Relaxed structures from a DFT study of cyclo[CH(SiCl3)CHCHCHCH] adsorbed on Ni/Si-terminated NiSi(010) (axes b < a < c)

They can include metastable forms and reference structures, such as a clean host or a free molecule. Learned potentials proposed many of the starting structures, and made any amorphous part.

A slab (C5Cl3H5Ni40Si41), relaxed in rev-vdW-DF2 with the first 32 atoms held:
94
Lattice="11.2008 0 0 -5.6004 10.3126 0 0 0 25" pbc="T T F"
Ni 1.742 0.04 6
Ni 7.342 0.04 6
Si -0.473 0.931 6
Si 5.128 0.931 6
Ni 1.058 2.618 6
Ni 6.659 2.618 6
Si 3.273 3.509 6
Si 8.873 3.509 6
Ni 1.742 5.196 6
Ni 7.343 5.196 6
Si -0.473 6.087 6
Si 5.128 6.087 6
Ni 1.058 7.774 6
Ni 6.659 7.774 6
Si -2.328 8.666 6
Si 3.273 8.666 6
Si 2.328 1.647 7.682
Si 7.928 1.647 7.682
Ni -1.058 2.538 7.682
Ni 4.542 2.538 7.682
Si 0.473 4.225 7.682
Si 6.073 4.225 7.682
Ni -1.742 5.117 7.682
Ni 3.858 5.117 7.682
Si -3.273 6.803 7.682
Si 2.328 6.803 7.682
Ni -1.058 7.695 7.682
Ni 4.542 7.695 7.682
Si 0.473 9.382 7.682
Si 6.073 9.382 7.682
Ni -1.742 10.273 7.682
Ni 3.858 10.273 7.682
Si 5.145 0.944 9.324
Ni 1.042 2.622 9.333
Ni 6.656 2.631 9.343
Si 3.252 3.518 9.337
Si 8.849 3.53 9.333
Si -0.443 6.105 9.336
Ni 6.639 7.788 9.344
Si -2.366 8.674 9.327
Ni 1.724 0.045 9.373
Ni 7.368 0.036 9.356
Si -0.47 0.897 9.366
Ni 1.753 5.213 9.358
Ni 7.328 5.223 9.396
Si 5.122 6.1 9.355
Ni 1.087 7.792 9.395
Si 3.305 8.657 9.379
Si 7.963 1.624 11.011
Si 2.312 1.663 11.019
Ni -1.065 2.534 10.962
Ni 4.504 2.53 11
Si 0.442 4.221 11.003
Si 6.033 4.191 11.025
Ni -1.72 5.149 10.982
Ni 3.868 5.1 11.034
Ni -1.087 7.728 10.975
Si 0.421 9.428 10.994
Ni -1.746 10.305 10.973
Si 2.379 6.808 11.075
Si -3.28 6.878 11.066
Ni 4.543 7.651 11.109
Si 6.089 9.305 11.104
Ni 3.894 10.24 11.101
Ni 7.405 5.195 12.433
Ni 7.287 0.093 12.539
Ni 6.673 2.624 12.534
Ni 1.705 5.22 12.541
Ni 1.03 7.863 12.483
Ni 1.755 0.108 12.565
Si -0.401 0.96 12.646
Ni 1.034 2.67 12.568
Si 3.16 3.478 12.645
Si 8.823 3.46 12.62
Si -0.392 6.105 12.598
Si -2.355 8.706 12.646
Si 5.151 0.922 12.683
Si 5.277 5.989 12.671
Ni 6.709 7.817 12.803
Si 3.206 8.704 12.753
H 2.775 6.475 14.283
C 3.972 8.344 14.508
C 4.928 6.106 14.556
C 5.475 8.409 14.647
C 6.023 7.142 14.763
C 3.634 6.867 14.881
H 5.981 9.329 14.938
H 5.075 5.15 15.077
H 7.002 6.908 15.182
H 3.486 9.082 15.171
Si 3.028 6.661 16.638
Cl 1.29 7.739 16.853
Cl 2.639 4.675 16.983
Cl 4.393 7.323 18.02

A slab (C5Cl3H5Ni40Si41), relaxed in rev-vdW-DF2 with the first 32 atoms held:
94
Lattice="11.2008 0 0 -5.6004 10.3126 0 0 0 25" pbc="T T F"
Ni 1.742 0.04 6
Ni 7.342 0.04 6
Si -0.473 0.931 6
Si 5.128 0.931 6
Ni 1.058 2.618 6
Ni 6.659 2.618 6
Si 3.273 3.509 6
Si 8.873 3.509 6
Ni 1.742 5.196 6
Ni 7.343 5.196 6
Si -0.473 6.087 6
Si 5.128 6.087 6
Ni 1.058 7.774 6
Ni 6.659 7.774 6
Si -2.328 8.666 6
Si 3.273 8.666 6
Si 2.328 1.647 7.682
Si 7.928 1.647 7.682
Ni -1.058 2.538 7.682
Ni 4.542 2.538 7.682
Si 0.473 4.225 7.682
Si 6.073 4.225 7.682
Ni -1.742 5.117 7.682
Ni 3.858 5.117 7.682
Si -3.273 6.803 7.682
Si 2.328 6.803 7.682
Ni -1.058 7.695 7.682
Ni 4.542 7.695 7.682
Si 0.473 9.382 7.682
Si 6.073 9.382 7.682
Ni -1.742 10.273 7.682
Ni 3.858 10.273 7.682
Si 5.159 0.944 9.313
Ni 1.035 2.618 9.34
Si 3.249 3.513 9.332
Si 8.85 3.527 9.339
Si -0.449 6.098 9.337
Si 5.143 6.093 9.335
Ni 6.649 7.791 9.341
Si -2.366 8.67 9.325
Ni 1.725 0.044 9.37
Ni 7.369 0.045 9.358
Si -0.481 0.895 9.38
Ni 6.663 2.634 9.354
Ni 1.747 5.212 9.361
Ni 7.331 5.223 9.406
Ni 1.083 7.793 9.388
Si 3.287 8.676 9.354
Ni -1.727 10.298 10.95
Si 7.952 1.604 11.04
Si 2.338 1.659 11.001
Ni -1.08 2.537 10.987
Ni 4.521 2.522 10.986
Si 0.428 4.221 11.002
Si 6.022 4.205 11.044
Ni 3.869 5.118 10.994
Ni -1.741 5.153 11.002
Ni -1.071 7.722 10.957
Ni 4.55 7.678 11.019
Si 0.442 9.42 11.003
Si 2.383 6.821 11.067
Si -3.272 6.889 11.082
Si 6.109 9.302 11.108
Ni 3.898 10.224 11.128
Ni 1.796 0.107 12.545
Ni 6.647 2.62 12.544
Ni 1.064 2.673 12.544
Ni 1.717 5.215 12.514
Ni 7.341 5.235 12.478
Ni 1.03 7.843 12.5
Ni 7.315 0.047 12.574
Si -0.361 0.971 12.607
Si 3.184 3.486 12.611
Si 8.768 3.496 12.608
Si -0.386 6.096 12.602
Si 5.207 6.11 12.63
Si 5.17 0.885 12.677
Si -2.288 8.719 12.651
Si 3.213 8.604 12.778
Ni 6.777 7.835 12.851
C 4.449 6.451 14.382
C 4.166 7.982 14.364
C 5.568 8.529 14.527
H 3.58 5.832 14.641
H 5.759 9.597 14.637
H 6.263 5.364 15.041
C 6.446 7.552 14.987
H 3.546 8.287 15.231
C 5.69 6.282 15.291
H -3.78 7.77 15.429
Si 5.32 6.063 17.123
Cl 4.154 4.388 17.345
Cl 4.338 7.667 17.948
Cl 7.086 5.795 18.135

A slab (C5Cl3H5Ni40Si41), relaxed in rev-vdW-DF2 with the first 32 atoms held:
94
Lattice="11.2008 0 0 -5.6004 10.3126 0 0 0 25" pbc="T T F"
Ni 1.742 0.04 6
Ni 7.342 0.04 6
Si -0.473 0.931 6
Si 5.128 0.931 6
Ni 1.058 2.618 6
Ni 6.659 2.618 6
Si 3.273 3.509 6
Si 8.873 3.509 6
Ni 1.742 5.196 6
Ni 7.343 5.196 6
Si -0.473 6.087 6
Si 5.128 6.087 6
Ni 1.058 7.774 6
Ni 6.659 7.774 6
Si -2.328 8.666 6
Si 3.273 8.666 6
Si 2.328 1.647 7.682
Si 7.928 1.647 7.682
Ni -1.058 2.538 7.682
Ni 4.542 2.538 7.682
Si 0.473 4.225 7.682
Si 6.073 4.225 7.682
Ni -1.742 5.117 7.682
Ni 3.858 5.117 7.682
Si -3.273 6.803 7.682
Si 2.328 6.803 7.682
Ni -1.058 7.695 7.682
Ni 4.542 7.695 7.682
Si 0.473 9.382 7.682
Si 6.073 9.382 7.682
Ni -1.742 10.273 7.682
Ni 3.858 10.273 7.682
Si -0.42 0.951 9.3
Ni 1.086 2.639 9.348
Si 8.849 3.529 9.315
Si -0.454 6.106 9.342
Si 5.139 6.082 9.344
Si 3.22 8.657 9.32
Ni 1.772 0.047 9.362
Ni 7.31 0.049 9.381
Si 5.094 0.927 9.392
Ni 6.626 2.625 9.354
Si 3.295 3.498 9.381
Ni 1.76 5.205 9.351
Ni 7.339 5.211 9.355
Ni 1.041 7.792 9.361
Ni 6.673 7.781 9.38
Si -2.305 8.681 9.373
Ni -1.058 2.559 10.941
Ni 3.868 10.291 10.89
Si 7.983 1.697 10.964
Si 0.486 4.221 11.015
Si 6.041 4.208 11.03
Ni -1.71 5.115 10.983
Ni 3.856 5.117 11.026
Ni 4.5 7.681 10.959
Si 5.999 9.395 10.972
Si 2.345 1.63 11.061
Ni 4.519 2.515 11.141
Si -3.233 6.795 11.05
Si 2.309 6.814 11.073
Ni -1.069 7.693 11.069
Si 0.461 9.371 11.094
Ni -1.707 10.253 11.154
Ni 1.618 0.07 12.518
Ni 7.463 0.128 12.464
Ni 6.752 2.67 12.537
Ni 7.355 5.201 12.54
Ni 6.588 7.817 12.463
Si 10.681 0.92 12.642
Ni 1.007 2.634 12.555
Ni 1.744 5.213 12.59
Si -0.351 6.054 12.596
Si 5.208 6.053 12.639
Si 3.271 8.678 12.627
Si 3.163 3.483 12.712
Si 8.886 3.484 12.677
Ni 1.093 7.851 12.68
Si -2.476 8.632 12.715
Si 5.285 0.939 12.765
H 2.719 0.397 14.267
C 4.899 0.486 14.633
C -1.922 8.706 14.585
C -0.476 8.468 14.898
C 0.207 9.639 14.936
C -2.102 10.218 14.914
H -2.611 8.041 15.13
H 5.139 1.398 15.205
H -0.072 7.495 15.179
H 1.26 9.757 15.194
Si 2.819 0.245 16.626
Cl -4.654 9.723 16.74
Cl 2.665 2.279 16.87
Cl -1.619 9.79 18.13

A slab (C5Cl3H5Ni40Si41), relaxed in rev-vdW-DF2 with the first 32 atoms held:
94
Lattice="11.2008 0 0 -5.6004 10.3126 0 0 0 25" pbc="T T F"
Ni 1.742 0.04 6
Ni 7.342 0.04 6
Si -0.473 0.931 6
Si 5.128 0.931 6
Ni 1.058 2.618 6
Ni 6.659 2.618 6
Si 3.273 3.509 6
Si 8.873 3.509 6
Ni 1.742 5.196 6
Ni 7.343 5.196 6
Si -0.473 6.087 6
Si 5.128 6.087 6
Ni 1.058 7.774 6
Ni 6.659 7.774 6
Si -2.328 8.666 6
Si 3.273 8.666 6
Si 2.328 1.647 7.682
Si 7.928 1.647 7.682
Ni -1.058 2.538 7.682
Ni 4.542 2.538 7.682
Si 0.473 4.225 7.682
Si 6.073 4.225 7.682
Ni -1.742 5.117 7.682
Ni 3.858 5.117 7.682
Si -3.273 6.803 7.682
Si 2.328 6.803 7.682
Ni -1.058 7.695 7.682
Ni 4.542 7.695 7.682
Si 0.473 9.382 7.682
Si 6.073 9.382 7.682
Ni -1.742 10.273 7.682
Ni 3.858 10.273 7.682
Si 5.168 0.958 9.305
Ni 1.037 2.619 9.344
Si 3.26 3.526 9.34
Si 8.856 3.52 9.344
Si -0.44 6.082 9.324
Si 5.13 6.093 9.347
Ni 6.635 7.789 9.342
Si -2.385 8.67 9.304
Ni 1.713 0.047 9.383
Ni 7.377 0.046 9.355
Si -0.486 0.897 9.384
Ni 6.671 2.638 9.364
Ni 1.751 5.211 9.361
Ni 7.328 5.223 9.405
Ni 1.082 7.79 9.369
Si 3.29 8.671 9.36
Ni -1.071 7.707 10.892
Ni -1.729 10.301 10.902
Si 2.353 1.679 10.999
Ni -1.077 2.531 11.013
Ni 4.521 2.541 10.994
Si 0.432 4.222 11.009
Si 6.028 4.218 11.049
Ni -1.743 5.144 10.988
Ni 3.873 5.137 11.039
Ni 4.527 7.677 11.045
Si 0.427 9.418 10.972
Si 7.958 1.592 11.052
Si 2.342 6.814 11.069
Si -3.256 6.901 11.07
Si 6.137 9.245 11.142
Ni 3.905 10.216 11.147
Ni 1.869 0.081 12.521
Si -0.264 0.942 12.547
Ni 6.631 2.61 12.532
Ni 1.7 5.222 12.537
Ni 7.353 5.257 12.469
Ni 0.946 7.838 12.488
Ni 7.274 0.039 12.56
Ni 1.088 2.684 12.554
Si 3.198 3.511 12.642
Si 8.747 3.5 12.604
Si -0.427 6.068 12.62
Si 5.131 0.87 12.669
Si 5.236 6.155 12.663
Si 3.132 8.577 12.741
Si -2.158 8.718 12.662
Ni 6.902 7.855 12.895
C 4.735 6.693 14.441
C 3.907 8.014 14.44
H 4.801 10.064 14.364
C 6.147 7.125 14.787
C 6.243 8.505 14.905
C 4.875 9.116 14.959
H 4.322 5.915 15.1
H 6.905 6.415 15.12
H 3.025 7.898 15.093
H -4.086 9.018 15.314
Cl 8.151 0.295 16.504
Si 4.404 9.736 16.663
Cl 0.155 0.828 17.303
Cl 4.321 8.199 18.017
